Relaxed surfaces of SbZnO3F (Cm)

Miller indices refer to the conventional cell with roughly a = 9.1 Å, b = 6.6 Å, c = 9.3 Å, beta = 133.1°. A slab's termination, or an adsorbate's site, needn't be the most stable one. Unless it was free, the lattice is the bulk crystal's, which may come from another functional.

A (010) slab (12 F, 36 O, 12 Sb and 12 Zn atoms), relaxed in r2SCAN+rVV10:
72
Lattice="7.355 0 0 3.2518 8.4629 0 0 0 26.6982" pbc="T T F"
F 5.456 4.368 6.944
O 6.579 1.283 7.11
O 4.011 7.205 7.06
Zn 5.913 2.82 8.024
Zn 4.554 5.669 8.028
O 3.992 2.153 8.052
Sb 0.017 0.004 8.24
O 8.684 7.459 8.208
O 7.862 3.723 8.274
O 2.756 4.748 8.255
Zn 3.915 0.26 8.463
O 1.809 0.933 8.471
F 6.544 6.269 8.463
Sb 2.292 2.806 8.588
Sb 8.381 5.612 8.635
F 5.249 4.158 9.57
O 3.732 7.058 9.648
O 6.584 1.303 9.691
F 3.77 0.112 10.427
O 2.345 2.907 10.505
O 8.272 5.535 10.526
Zn 5.475 4.393 11.514
Sb 6.728 1.343 11.612
O 5.718 6.336 11.597
Sb 3.92 7.017 11.593
O 1.163 0.51 11.665
F 4.905 2.178 11.719
O 7.221 3.281 11.682
O 3.376 5.112 11.727
O 9.435 7.884 11.746
Zn 2.937 1.362 11.845
Zn 7.541 7.068 11.832
Sb 1.639 4.209 11.866
F 3.717 0.041 13.121
O 2.322 2.844 13.075
O 8.257 5.571 13.091
O 6.632 1.34 13.608
F 5.343 4.273 13.577
O 3.948 7.075 13.623
Sb 3.265 8.44 14.832
Zn 5.915 2.836 14.866
Zn 4.563 5.593 14.853
O 1.75 0.88 14.971
O 7.809 3.653 14.953
O 2.789 4.742 15.033
F 6.531 6.409 14.979
O 8.847 7.512 15.016
O 4.092 2.105 15.101
Sb 2.294 2.785 15.106
Sb 8.354 5.574 15.086
Zn 3.849 0.161 15.184
O 6.646 1.304 16.172
O 3.971 7.139 16.193
F 5.396 4.343 16.271
O 8.209 5.534 17.007
O 2.106 2.827 17.051
F 6.875 8.39 17.128
Sb 6.755 1.38 18.063
Sb 3.918 7.037 18.11
F 4.918 2.038 18.235
Zn 5.541 4.492 18.235
O 3.435 5.164 18.227
O 1.13 0.517 18.443
O 9.488 7.954 18.425
O 7.058 3.228 18.49
Sb 1.643 4.235 18.458
O 5.618 6.384 18.646
Zn 2.928 1.438 18.67
Zn 7.539 7.052 18.674
O 2.385 2.974 19.638
O 8.205 5.514 19.588
F 3.83 0.136 19.754

A (010) slab (18 F, 54 O, 18 Sb and 18 Zn atoms), relaxed in r2SCAN+rVV10 with the first 36 atoms held:
108
Lattice="7.355 0 0 3.2518 8.4629 0 0 0 33.2452" pbc="T T F"
O 6.618 1.324 13.688
F 5.332 4.282 13.687
O 3.915 7.108 13.708
Zn 3.851 0.179 14.986
O 1.745 0.906 14.986
O 4.086 2.111 14.986
Sb 2.309 2.801 14.986
Zn 5.932 2.817 14.986
O 7.827 3.668 14.986
O 2.783 4.756 14.986
Zn 4.557 5.635 14.986
Sb 8.365 5.586 14.986
F 6.542 6.385 14.986
O 8.812 7.508 14.986
Sb 3.249 8.456 14.986
O 6.618 1.324 16.284
F 5.332 4.282 16.285
O 3.915 7.108 16.264
F 3.706 0.05 16.96
O 2.289 2.876 16.982
O 8.244 5.555 16.961
O 1.157 0.525 18.259
Zn 2.931 1.404 18.259
Sb 6.739 1.354 18.259
F 4.916 2.153 18.259
O 7.186 3.276 18.259
Sb 1.623 4.225 18.259
Zn 5.477 4.411 18.259
O 3.371 5.138 18.259
O 5.712 6.342 18.259
Sb 3.935 7.032 18.259
Zn 7.558 7.048 18.259
O 9.453 7.899 18.259
O 2.289 2.876 19.537
F 3.706 0.05 19.558
O 8.244 5.555 19.557
F 5.411 4.383 7.004
O 3.972 7.208 7.128
O 6.52 1.277 7.178
O 3.939 2.157 8.004
Zn 5.858 2.824 8.083
Zn 4.506 5.674 8.113
O 7.806 3.723 8.243
O 2.702 4.749 8.222
O 8.634 7.458 8.184
Sb 7.323 0.001 8.312
Zn 3.864 0.261 8.403
O 1.767 0.934 8.478
Sb 2.24 2.808 8.538
F 6.49 6.289 8.485
Sb 8.325 5.612 8.591
F 5.198 4.149 9.629
O 3.675 7.054 9.717
O 6.545 1.299 9.758
F 3.74 0.108 10.372
O 2.308 2.92 10.455
O 8.234 5.534 10.485
Zn 5.412 4.381 11.611
O 5.67 6.325 11.631
O 1.124 0.51 11.69
Sb 6.687 1.335 11.691
Zn 2.893 1.365 11.741
O 7.177 3.278 11.702
Sb 3.877 7.019 11.679
F 4.862 2.173 11.773
Sb 8.946 4.208 11.806
O 3.331 5.107 11.766
Zn 7.498 7.057 11.755
O 9.385 7.879 11.796
F 3.644 0.027 13.022
O 2.271 2.833 13
O 8.2 5.558 13.031
O 6.574 1.327 20.215
F 5.27 4.258 20.223
O 3.897 7.065 20.245
O 7.759 3.648 21.449
Sb 10.572 8.439 21.439
O 1.705 0.876 21.479
Zn 5.872 2.826 21.49
Zn 4.519 5.596 21.505
F 6.488 6.405 21.472
O 8.802 7.51 21.543
Zn 3.786 0.149 21.634
O 4.044 2.093 21.614
Sb 2.251 2.788 21.566
O 2.749 4.741 21.555
Sb 8.313 5.566 21.555
O 6.609 1.302 22.76
O 3.934 7.151 22.79
F 5.366 4.34 22.874
O 2.049 2.822 23.529
O 8.17 5.53 23.487
F 6.824 8.38 23.616
Sb 6.699 1.38 24.654
Sb 3.866 7.04 24.707
F 4.864 2.057 24.76
Zn 5.49 4.492 24.842
O 3.393 5.165 24.768
Sb 8.949 4.232 24.933
O 1.076 0.518 25.023
O 9.432 7.954 25.002
Zn 2.88 1.443 25.132
O 7.008 3.226 25.061
O 5.565 6.389 25.242
Zn 7.484 7.056 25.163
O 2.346 2.977 26.117
O 8.146 5.508 26.067
F 3.785 0.152 26.241
